Relaxed surfaces of CTi6 (R-3)

Miller indices refer to the conventional cell with roughly a = 5.2 Å, c = 14.3 Å. A slab's termination, or an adsorbate's site, needn't be the most stable one. Unless it was free, the lattice is the bulk crystal's, which may come from another functional.

A (11-23) slab (10 C and 60 Ti atoms), relaxed in r2SCAN:
70
Lattice="8.9127 0 0 -2.9709 10.9332 0 0 0 26.0505" pbc="T T F"
Ti 2.997 1.83 8.374
Ti -0.008 1.869 8.358
Ti 5.963 1.862 8.411
Ti -1.509 7.213 8.374
Ti 1.486 7.284 8.412
Ti 4.434 7.34 8.403
Ti -1.511 10.218 8.707
Ti 1.532 10.25 8.738
Ti -0.041 4.803 8.844
Ti 2.981 4.794 8.759
Ti 5.996 4.808 8.823
Ti 4.455 10.251 8.825
C 1.472 1.192 9.562
C 4.476 1.216 9.625
C 2.983 6.674 9.649
Ti 1.434 3.065 10.547
Ti 4.466 3.136 10.509
Ti 7.44 3.111 10.544
Ti -0.052 8.556 10.484
Ti 2.952 8.578 10.532
Ti 5.992 8.565 10.524
Ti 2.967 0.502 10.891
Ti 5.934 0.496 10.957
Ti 0.018 0.552 10.961
Ti -1.492 5.993 10.986
Ti 1.517 5.976 10.967
Ti 4.452 5.983 10.967
C -0.033 2.427 11.936
C -1.469 7.886 11.897
Ti 2.988 4.307 12.822
Ti 5.904 4.326 12.819
Ti -0.012 4.352 12.776
Ti -1.478 9.768 12.796
Ti 1.514 9.803 12.812
Ti 4.445 9.802 12.783
Ti 1.457 1.719 13.239
Ti -0.017 7.215 13.228
Ti 5.98 7.195 13.232
Ti 7.438 1.72 13.267
Ti 4.449 1.753 13.254
Ti 2.983 7.169 13.275
C 3.004 9.094 14.115
C 4.44 3.635 14.154
Ti 5.924 0.036 15.089
Ti 0.008 0.092 15.093
Ti -1.481 5.538 15.083
Ti 1.453 5.546 15.084
Ti 4.463 5.529 15.065
Ti 2.975 0.086 15.159
Ti 0.019 2.943 15.518
Ti 5.892 2.956 15.527
Ti -1.495 8.385 15.542
Ti 4.443 8.41 15.506
Ti 1.537 8.456 15.503
Ti 3.023 2.965 15.566
C -0.013 4.848 16.402
C -1.505 10.306 16.425
C 1.499 10.329 16.488
Ti 7.429 1.27 17.225
Ti 3.012 6.718 17.207
Ti 5.888 6.713 17.227
Ti 1.439 1.271 17.312
Ti 4.482 1.303 17.343
Ti -0.01 6.728 17.292
Ti 1.485 4.238 17.638
Ti 7.449 4.181 17.647
Ti 5.92 9.659 17.639
Ti 4.48 4.309 17.676
Ti -0.026 9.691 17.676
Ti 2.979 9.653 17.692

A (11-23) slab (5 C and 30 Ti atoms), relaxed in r2SCAN with the first 14 atoms held:
35
Lattice="5.6649 0 0 2.3371 8.6009 0 0 0 25.1517" pbc="T T F"
C 3.328 5.253 10.991
Ti 5.59 0.047 11.924
Ti 6.354 2.869 11.93
Ti 7.158 5.747 11.89
Ti 3.63 3.655 12.323
Ti 4.393 6.476 12.329
Ti 2.825 0.776 12.363
C 0.991 1.27 13.261
Ti 4.821 1.765 14.16
Ti 5.59 4.665 14.194
Ti 6.354 7.487 14.2
Ti 2.056 2.493 14.599
Ti 2.825 5.394 14.633
Ti 3.63 8.273 14.593
Ti 3.033 2.205 7.497
Ti 3.921 5.043 7.495
Ti 4.675 7.933 7.52
Ti 5.126 0.153 7.85
Ti 5.886 3.067 7.949
Ti 6.676 5.823 7.919
C 3.31 0.634 8.743
Ti 1.464 1.107 9.623
Ti 2.299 4.007 9.639
Ti 3.034 6.807 9.609
Ti 4.383 1.875 10.058
Ti 5.168 4.767 10.085
Ti 5.964 7.644 10.069
C 5.866 3.023 15.536
C 6.649 5.904 15.53
Ti 3.244 0.653 16.34
Ti 4.028 3.516 16.394
Ti 4.808 6.42 16.397
Ti 1.963 7.195 16.743
Ti 0.455 1.432 16.76
Ti 1.207 4.307 16.754

A (0001) slab (3 C and 18 Ti atoms), relaxed in r2SCAN:
21
Lattice="5.1458 0 0 -2.5729 4.4564 0 0 0 26.8535" pbc="T T F"
Ti 1.646 0 7.419
Ti -0.823 1.425 7.419
Ti 1.75 3.031 7.419
C 0 0 8.649
Ti 0.85 1.477 9.845
Ti -1.719 2.982 9.845
Ti 0.869 4.454 9.845
Ti -0.847 1.507 12.197
Ti 1.691 2.97 12.197
Ti -0.844 4.436 12.197
C 0 2.971 13.427
Ti 0.844 1.506 14.656
Ti -1.691 2.972 14.656
Ti 0.847 4.435 14.656
Ti 1.723 0.009 17.008
Ti 4.277 1.488 17.008
Ti 1.719 2.96 17.008
C 2.573 1.485 18.205
Ti 3.396 0.06 19.434
Ti 0.927 1.486 19.434
Ti 3.396 2.91 19.434

A (10-11) slab (4 C and 24 Ti atoms), relaxed in r2SCAN:
28
Lattice="5.1458 0 0 -2.5729 5.0469 0 0 0 31.0118" pbc="T T F"
Ti 1.105 0.482 7.474
Ti 1.488 3.499 8.142
Ti 3.54 1.209 8.751
C -2.519 4.982 9.035
Ti -0.79 3.879 9.596
Ti 0.937 1.591 10.078
Ti 1.774 4.292 10.847
Ti 3.466 2.034 11.609
Ti -0.86 4.737 12.367
Ti 0.912 2.509 12.973
C 2.586 1.312 13.374
Ti 4.271 0.121 13.767
Ti 3.445 2.933 14.395
Ti 1.733 0.555 15.147
Ti 0.84 3.38 15.864
Ti 4.273 1.002 16.617
Ti -1.699 3.814 17.245
C -0.013 2.623 17.638
Ti 1.661 1.426 18.039
Ti 0.86 4.245 18.644
Ti -0.893 1.901 19.402
Ti -1.774 4.69 20.165
Ti 1.636 2.344 20.933
Ti 3.363 0.056 21.416
C 2.519 4 21.977
Ti -0.968 2.726 22.26
Ti 1.085 0.436 22.87
Ti 1.468 3.453 23.537

A (2-1-13) slab (5 C and 30 Ti atoms), relaxed in r2SCAN:
35
Lattice="5.6649 0 0 2.3371 8.6009 0 0 0 24.1632" pbc="T T F"
C 0.99 1.256 7.402
Ti 4.863 0.217 7.48
Ti 5.606 3.025 7.466
Ti 6.262 5.954 7.505
Ti 2.787 2.225 7.814
Ti 3.553 5.2 7.82
Ti 4.391 8.107 7.816
Ti 0.704 1.325 9.626
Ti 1.458 4.242 9.613
Ti 2.194 7.032 9.606
C 3.312 5.242 9.837
Ti 3.648 0.563 10.013
Ti 4.395 3.441 9.967
Ti 5.13 6.279 9.997
Ti 2.259 2.431 11.922
Ti 3.021 5.324 11.896
Ti 3.827 8.224 11.919
C 3.328 0.635 12.082
Ti 5.166 1.648 12.244
Ti 6.733 7.44 12.241
Ti 5.972 4.547 12.267
Ti 3.008 0.707 14.151
Ti 3.862 3.592 14.166
Ti 4.597 6.43 14.196
C 5.681 4.629 14.326
Ti 1.87 5.629 14.55
Ti 2.623 8.546 14.538
Ti 1.134 2.839 14.557
Ti 4.602 1.764 16.347
Ti 5.44 4.671 16.343
Ti 6.205 7.646 16.349
Ti 1.792 1.053 16.683
Ti 2.731 3.917 16.659
Ti 3.387 6.846 16.697
C 5.665 0.014 16.761
